Relaxed surfaces of Cd3Li (Pm-3m)

Miller indices refer to the conventional cell with roughly a = 4.2 Å. A slab's termination, or an adsorbate's site, needn't be the most stable one. Unless it was free, the lattice is the bulk crystal's, which may come from another functional.

A (111) slab (18 Cd and 6 Li atoms), relaxed in LDA:
24
Lattice="5.9124 0 0 2.9562 5.1203 0 0 0 26.4487" pbc="T T F"
Li 0 0 7.131
Cd 4.435 2.561 7.121
Cd 7.39 2.561 7.121
Cd 5.912 5.119 7.121
Cd 1.477 0.853 9.581
Cd 4.436 0.853 9.581
Cd 2.956 3.415 9.581
Li 5.912 3.414 9.634
Li 2.956 1.707 12.032
Cd 5.912 1.705 12.014
Cd 4.433 4.268 12.014
Cd 7.392 4.268 12.014
Li 0 0 14.416
Cd 2.956 0.002 14.434
Cd 1.48 2.559 14.434
Cd 4.433 2.559 14.434
Li 5.912 3.414 16.814
Cd 1.48 0.854 16.867
Cd 4.433 0.854 16.867
Cd 2.956 3.412 16.867
Li 2.956 1.707 19.318
Cd 5.912 1.708 19.327
Cd 4.435 4.266 19.327
Cd 7.39 4.266 19.327

A (221) slab (48 Cd and 16 Li atoms), relaxed in LDA:
64
Lattice="5.9124 0 0 0 17.7373 0 0 0 25.5286" pbc="T T F"
Cd 1.505 1.338 7.27
Cd 4.407 1.338 7.27
Li 0 7.737 7.79
Cd 0 16.664 7.92
Li 2.956 16.711 7.916
Cd 2.956 7.626 8.026
Cd 1.469 5.241 8.419
Cd 4.443 5.241 8.419
Cd 1.478 14.275 8.545
Cd 4.435 14.275 8.545
Cd 0 2.902 9.195
Li 0 11.865 9.197
Cd 2.956 11.873 9.177
Li 2.956 2.878 9.324
Cd 1.466 9.413 9.726
Cd 4.447 9.413 9.726
Cd 1.461 0.461 10.121
Cd 4.451 0.461 10.121
Cd 0 6.889 10.52
Li 2.956 6.832 10.719
Cd 2.956 15.763 10.721
Li 0 15.771 10.81
Cd 1.465 4.395 11.325
Cd 4.448 4.395 11.325
Cd 1.473 13.327 11.392
Cd 4.44 13.327 11.392
Cd 0 10.839 11.94
Li 2.956 10.826 11.953
Cd 2.956 1.978 12.138
Li 0 1.971 12.178
Cd 1.48 8.398 12.617
Cd 4.432 8.398 12.617
Cd 1.48 17.223 12.912
Cd 4.432 17.223 12.912
Li 0 5.912 13.35
Cd 2.956 5.905 13.391
Cd 0 14.781 13.589
Li 2.956 14.795 13.576
Cd 1.473 12.294 14.137
Cd 4.44 12.294 14.137
Cd 1.465 3.489 14.204
Cd 4.448 3.489 14.204
Li 0 9.849 14.718
Li 2.956 1.051 14.81
Cd 2.956 9.858 14.808
Cd 0 0.995 15.009
Cd 1.461 7.422 15.408
Cd 4.451 7.422 15.408
Cd 1.466 16.207 15.802
Cd 4.447 16.207 15.802
Li 2.956 5.005 16.205
Cd 0 4.981 16.334
Li 0 13.755 16.332
Cd 2.956 13.747 16.352
Cd 1.478 11.346 16.984
Cd 4.435 11.346 16.984
Cd 1.469 2.643 17.11
Cd 4.443 2.643 17.11
Cd 2.956 0.258 17.502
Li 2.956 8.91 17.613
Cd 0 8.957 17.609
Li 0 0.146 17.738
Cd 1.505 6.545 18.259
Cd 4.407 6.545 18.259

A (110) slab (30 Cd and 10 Li atoms), relaxed in LDA:
40
Lattice="5.9124 0 0 0 8.3614 0 0 0 29.1611" pbc="T T F"
Cd 1.463 6.271 7.291
Cd 4.45 6.271 7.291
Li 0 0.009 8.621
Li 0 4.171 8.621
Cd 2.956 0.005 8.658
Cd 2.956 4.176 8.658
Cd 1.471 2.09 9.986
Cd 4.442 2.09 9.986
Cd 1.469 6.271 10.24
Cd 4.444 6.271 10.24
Cd 0 0.044 11.587
Li 2.956 0.018 11.65
Cd 0 4.137 11.587
Li 2.956 4.162 11.65
Cd 1.485 2.09 13.06
Cd 4.428 2.09 13.06
Cd 1.47 6.271 13.144
Cd 4.442 6.271 13.144
Li 0 0 14.581
Cd 2.956 0 14.581
Li 0 4.181 14.581
Cd 2.956 4.181 14.581
Cd 1.47 2.09 16.017
Cd 4.442 2.09 16.017
Cd 1.485 6.271 16.101
Cd 4.428 6.271 16.101
Li 2.956 4.199 17.511
Li 2.956 8.343 17.511
Cd 0 4.225 17.574
Cd 0 8.317 17.574
Cd 1.469 2.09 18.922
Cd 4.444 2.09 18.922
Cd 1.471 6.271 19.175
Cd 4.442 6.271 19.175
Li 0 4.19 20.54
Cd 2.956 4.185 20.503
Li 0 8.352 20.54
Cd 2.956 8.357 20.503
Cd 1.463 2.09 21.87
Cd 4.45 2.09 21.87

A (211) slab (21 Cd and 7 Li atoms), relaxed in LDA with the first 12 atoms held:
28
Lattice="5.9124 0 0 0 7.2412 0 0 0 25.474" pbc="T T F"
Cd 1.478 2.414 10.604
Cd 4.434 2.414 10.604
Li 0 4.827 11.457
Cd 2.956 4.827 11.457
Cd 1.478 0 12.31
Cd 4.434 0 12.31
Cd 0 2.414 13.164
Li 2.956 2.414 13.164
Cd 1.478 4.827 14.017
Cd 4.434 4.827 14.017
Li 0 0 14.87
Cd 2.956 0 14.87
Cd 1.484 0.232 7.334
Cd 4.428 0.232 7.334
Li 0 2.579 8.016
Cd 2.956 2.601 8.014
Cd 1.474 4.91 8.822
Cd 4.438 4.91 8.822
Cd 0 0.007 9.819
Li 2.956 7.24 9.852
Cd 1.463 2.36 15.693
Cd 4.449 2.36 15.693
Li 2.956 4.648 16.621
Cd 0 4.7 16.587
Cd 1.454 6.972 17.459
Cd 4.458 6.972 17.459
Cd 2.956 2.009 18.134
Li 0 2.205 18.179
